Relaxed structures: In0.4375Ga0.5625As/In0.5Al0.5P on GaAs(001)

Each layer is strained to the substrate's lattice, and an alloy is one quasirandom cell.

A superlattice of the two layers (Al12As24Ga14In22P24), relaxed in r2SCAN:
96
Lattice="7.9917 0 0 0 7.9917 0 0 0 35.1192" pbc="T T T"
Ga 4.034 4.025 0.797
In 7.955 4.03 0.786
Ga 4.036 7.959 0.812
In 7.957 7.954 0.78
As 2.098 4.096 2.246
As 2.085 7.892 2.268
As 5.911 0.002 2.383
As 5.892 3.994 2.361
In 2.04 2.011 3.779
Ga 5.939 2.013 3.791
Ga 2.05 5.98 3.765
Ga 5.949 5.98 3.776
As 0.003 5.917 5.123
As 7.884 2.09 5.239
As 4 5.993 5.252
As 4.094 1.992 5.366
Ga 4.021 4.028 6.712
Ga 7.948 4.041 6.696
Ga 4.036 7.953 6.72
In 7.958 7.962 6.726
As 1.998 4.001 8.064
As 2.111 0.004 8.165
As 5.973 4.1 8.183
As 5.885 7.892 8.284
In 2.077 2.03 9.759
In 5.938 2.026 9.765
In 2.061 5.97 9.758
Ga 5.933 5.972 9.758
As 7.889 5.988 11.168
As 0.013 2.001 11.289
As 4.102 5.976 11.39
As 4.007 2.008 11.512
In 7.958 7.95 12.849
Ga 4.036 4.028 12.876
In 7.955 4.034 12.859
Ga 4.037 7.954 12.871
As 2.098 4.101 14.323
As 2.09 7.886 14.332
As 5.908 -0.001 14.447
As 5.894 3.996 14.439
In 2.05 2.005 15.847
Ga 2.055 5.986 15.841
Ga 5.936 2.005 15.862
Ga 5.943 5.986 15.853
As 0.004 5.908 17.185
As 7.889 2.084 17.298
As 3.997 6 17.338
As 4.096 1.988 17.45
Al 7.957 4.032 18.748
Al 4.022 4.027 18.785
Al 4.026 7.957 18.814
In 7.955 7.955 18.787
P 1.987 3.999 20.017
P 5.997 4.113 20.131
P 2.1 0 20.153
P 5.882 7.883 20.266
In 2.033 2.04 21.63
In 5.961 2.039 21.627
In 2.031 5.954 21.634
Al 5.963 5.958 21.632
P 7.883 5.988 22.993
P 0 1.996 23.107
P 4.11 5.875 23.106
P 3.998 2.106 23.221
Al 4.027 4.026 24.585
In 7.953 4.028 24.587
In 4.029 7.954 24.582
In 7.951 7.952 24.584
P 2.102 4.109 25.954
P 5.879 3.996 26.068
P 1.993 7.884 26.072
P 5.992 0 26.186
In 2.028 2.036 27.429
Al 5.963 2.032 27.436
Al 2.025 5.958 27.42
Al 5.964 5.96 27.428
P 7.99 5.87 28.693
P 7.882 2.113 28.806
P 3.995 5.987 28.787
P 4.107 2 28.9
Al 4.022 4.026 30.16
Al 7.956 4.028 30.186
Al 4.025 7.958 30.152
In 7.953 7.954 30.159
P 2.013 3.998 31.427
P 2.108 0 31.501
P 5.967 4.108 31.54
P 5.87 7.882 31.616
In 2.067 2.018 33.009
In 5.937 2.016 33.006
In 2.063 5.976 33.012
Al 5.942 5.979 33.009
P 7.887 5.99 34.322
P 0.005 1.998 34.436
P 4.114 5.983 34.541
P 4.005 2.003 34.653
